Relaxed surfaces of HfSe2S (P21/m)

Miller indices refer to the conventional cell with roughly a = 5.3 Å, b = 3.7 Å, c = 9.7 Å, beta = 97.1°. A slab's termination, or an adsorbate's site, needn't be the most stable one. Unless it was free, the lattice is the bulk crystal's, which may come from another functional.

A (001) slab (4 Hf, 4 S and 8 Se atoms), relaxed in r2SCAN+rVV10:
16
Lattice="3.6624 0 0 0 5.2391 0 0 0 30.3517" pbc="T T F"
Se 2.747 0.752 7.524
Se 2.747 3.105 7.516
Hf 0.916 1.932 9.178
S 0.916 4.548 10.087
S 2.747 1.933 10.988
Hf 2.747 4.545 11.897
Se 0.916 0.506 13.523
Se 0.916 3.391 13.585
Se 2.747 1.848 16.767
Se 2.747 4.733 16.828
Hf 0.916 0.694 18.455
S 0.916 3.306 19.364
S 2.747 0.691 20.265
Hf 2.747 3.307 21.173
Se 0.916 2.134 22.835
Se 0.916 4.487 22.828

A (10-3) slab (8 Hf, 8 S and 16 Se atoms), relaxed in r2SCAN+rVV10:
32
Lattice="3.6624 0 0 0 17.1612 0 0 0 28.459" pbc="T T F"
Se 0.916 2.57 7.533
Se 0.916 0.506 8.656
S 2.747 4.965 8.975
Hf 2.747 2.34 9.528
Se 0.916 15.178 10.348
Hf 0.916 5.733 10.524
Se 2.747 7.776 10.851
S 0.916 3.212 11.145
Se 0.916 13.2 11.609
S 2.747 0.572 11.733
Hf 2.747 15.079 12.374
Se 2.747 6.102 12.53
Se 0.916 10.681 13.127
Hf 0.916 1.532 13.281
Se 2.747 3.433 13.938
S 0.916 16.035 13.919
Se 0.916 8.795 14.521
S 2.747 13.354 14.54
Hf 2.747 10.696 15.178
Se 2.747 1.547 15.332
Se 0.916 6.126 15.929
Hf 0.916 14.31 16.085
S 0.916 11.656 16.726
Se 2.747 16.19 16.85
S 2.747 9.016 17.314
Se 0.916 4.452 17.608
Hf 2.747 6.495 17.935
Se 2.747 14.211 18.111
Hf 0.916 9.888 18.931
S 0.916 7.263 19.484
Se 2.747 11.722 19.803
Se 2.747 9.658 20.926

A (102) slab (8 Hf, 8 S and 16 Se atoms), relaxed in r2SCAN+rVV10:
32
Lattice="3.6624 0 0 0 14.9122 0 0 0 32.5014" pbc="T T F"
Se 2.747 4.975 7.677
Se 2.747 7.135 8.654
Hf 0.916 5.376 9.7
Se 2.747 9.387 10.731
S 2.747 4.177 10.946
S 0.916 6.817 11.858
Se 2.747 11.317 12.073
Hf 0.916 9.384 12.749
Hf 2.747 5.578 13.218
Se 0.916 3.618 13.694
Se 2.747 13.57 13.992
S 2.747 8.242 14.162
S 0.916 10.848 15.073
Se 0.916 5.397 15.229
Se 2.747 0.487 15.462
Hf 0.916 13.448 16.018
Hf 2.747 9.7 16.484
Se 0.916 7.748 17.039
Se 2.747 2.838 17.272
S 2.747 12.3 17.428
S 0.916 14.906 18.34
Se 0.916 9.578 18.509
Se 2.747 4.618 18.807
Hf 0.916 2.658 19.283
Hf 2.747 13.764 19.753
Se 0.916 11.831 20.429
S 2.747 1.419 20.643
S 0.916 4.059 21.555
Se 0.916 13.761 21.77
Hf 2.747 2.86 22.801
Se 0.916 1.1 23.847
Se 0.916 3.261 24.825

A (10-2) slab (6 Hf, 6 S and 12 Se atoms), relaxed in r2SCAN+rVV10:
24
Lattice="3.6624 0 0 0 13.0494 0 0 0 26.5365" pbc="T T F"
Se 0.916 2.574 7.502
S 2.747 5.235 8.386
Se 0.916 0.815 9.06
Hf 2.747 2.797 9.501
Se 2.747 8.387 9.635
Hf 0.916 6.319 9.735
S 0.916 3.998 10.892
Se 0.916 11.749 11.198
Se 2.747 7.092 11.619
S 2.747 1.552 12.014
Se 0.916 10.171 12.933
Hf 2.747 12.167 13.195
Hf 0.916 2.808 13.341
Se 2.747 4.804 13.604
S 0.916 0.374 14.522
Se 0.916 7.883 14.917
Se 2.747 3.226 15.338
S 2.747 10.977 15.645
Hf 2.747 8.656 16.802
Se 0.916 6.589 16.902
Hf 0.916 12.179 17.036
Se 2.747 1.111 17.477
S 0.916 9.74 18.15
Se 2.747 12.401 19.035

A (101) slab (6 Hf, 6 S and 12 Se atoms), relaxed in r2SCAN+rVV10:
24
Lattice="3.6624 0 0 0 11.2697 0 0 0 31.123" pbc="T T F"
Se 2.747 6.353 7.596
Se 2.747 8.125 9.169
Hf 0.916 6.134 9.648
S 2.747 4.618 10.482
Se 2.747 9.684 11.82
S 0.916 6.874 12.129
Se 0.916 3.275 12.958
Hf 2.747 5.291 13.067
Hf 0.916 9.058 13.745
Se 2.747 11.096 13.697
S 2.747 7.534 14.75
Se 0.916 4.539 14.938
Se 2.747 1.487 16.185
S 0.916 9.762 16.373
Se 0.916 6.2 17.426
Hf 2.747 8.238 17.378
Hf 0.916 0.736 18.056
Se 2.747 2.751 18.165
S 2.747 10.422 18.994
Se 0.916 7.612 19.303
S 0.916 1.409 20.641
Hf 2.747 11.162 21.475
Se 0.916 9.171 21.954
Se 0.916 10.944 23.527

A (10-1) slab (6 Hf, 6 S and 12 Se atoms), relaxed in r2SCAN+rVV10:
24
Lattice="3.6624 0 0 0 10.0481 0 0 0 27.3757" pbc="T T F"
S 2.747 5.129 7.565
Se 2.747 8.512 7.567
Se 0.916 2.313 7.727
Hf 0.916 6.631 8.427
Hf 2.747 3.278 9.499
Se 0.916 1.292 9.842
Se 2.747 8.048 9.889
S 0.916 4.904 10.357
S 2.747 3.031 12.305
Se 0.916 0.086 12.6
Se 2.747 6.643 12.588
Hf 0.916 4.685 13.07
Hf 2.747 1.196 14.306
Se 2.747 5.795 14.776
Se 0.916 9.285 14.787
S 0.916 2.85 15.071
S 2.747 0.977 17.018
Se 2.747 4.588 17.534
Se 0.916 7.881 17.486
Hf 0.916 2.602 17.877
Hf 2.747 9.298 18.949
Se 2.747 3.567 19.648
S 0.916 0.752 19.811
Se 0.916 7.417 19.809

A (100) slab (6 Hf, 6 S and 12 Se atoms), relaxed in r2SCAN+rVV10:
24
Lattice="3.6624 0 0 0 9.3026 0 0 0 31.202" pbc="T T F"
Se 2.747 7.227 7.446
S 2.747 4.384 9.248
Hf 0.916 6.114 9.183
Se 2.747 8.11 9.646
Se 0.916 2.07 10.861
S 0.916 5.658 11.733
Hf 2.747 3.824 11.859
Se 2.747 8.288 12.722
Se 0.916 2.319 13.196
Hf 0.916 6.876 14.162
S 2.747 5.065 14.375
Se 2.747 8.718 15.029
Se 0.916 2.684 16.173
S 0.916 6.337 16.827
Hf 2.747 4.526 17.04
Se 2.747 9.084 18.006
Se 0.916 3.115 18.48
Hf 0.916 7.578 19.343
S 2.747 5.744 19.469
Se 2.747 0.029 20.341
Se 0.916 3.292 21.556
Hf 2.747 5.289 22.019
S 0.916 7.018 21.954
Se 0.916 4.175 23.756

A (101) slab (6 Hf, 6 S and 12 Se atoms), relaxed in r2SCAN+rVV10:
24
Lattice="3.6624 0 0 0 11.2697 0 0 0 26.8371" pbc="T T F"
Se 2.747 6.614 7.446
S 0.916 3.837 7.832
Se 0.916 0.507 8.497
Hf 2.747 2.527 8.961
Se 2.747 8.066 9.294
Hf 0.916 6.033 9.374
S 2.747 4.595 10.523
Se 0.916 1.437 10.674
Se 2.747 9.698 11.809
S 0.916 6.793 12.075
Se 0.916 3.286 13.077
Hf 2.747 5.313 13.141
Hf 0.916 8.97 13.696
Se 2.747 10.997 13.76
S 2.747 7.49 14.763
Se 0.916 4.585 15.028
Se 2.747 1.576 16.163
S 0.916 9.688 16.315
Se 0.916 6.217 17.543
Hf 2.747 8.25 17.464
Hf 0.916 0.487 17.876
Se 2.747 2.506 18.34
S 2.747 10.446 19.006
Se 0.916 7.669 19.391

A (001) slab (6 Hf, 6 S and 12 Se atoms), relaxed in r2SCAN+rVV10 with the first 8 atoms held:
24
Lattice="3.6624 0 0 0 5.2391 0 0 0 39.5709" pbc="T T F"
Se 2.747 1.852 16.719
Se 2.747 4.701 16.829
Hf 0.916 0.697 18.428
S 0.916 3.303 19.323
S 2.747 0.693 20.247
Hf 2.747 3.299 21.143
Se 0.916 4.535 22.742
Se 0.916 2.144 22.852
Se 2.747 0.752 7.524
Se 2.747 3.105 7.516
Hf 0.916 1.932 9.178
S 0.916 4.548 10.087
S 2.747 1.933 10.988
Hf 2.747 4.545 11.897
Se 0.916 0.506 13.523
Se 0.916 3.391 13.585
Se 2.747 0.605 25.986
Se 2.747 3.491 26.048
Hf 0.916 4.691 27.674
S 0.916 2.064 28.583
S 2.747 4.688 29.484
Hf 2.747 2.064 30.393
Se 0.916 3.245 32.047
Se 0.916 0.891 32.055
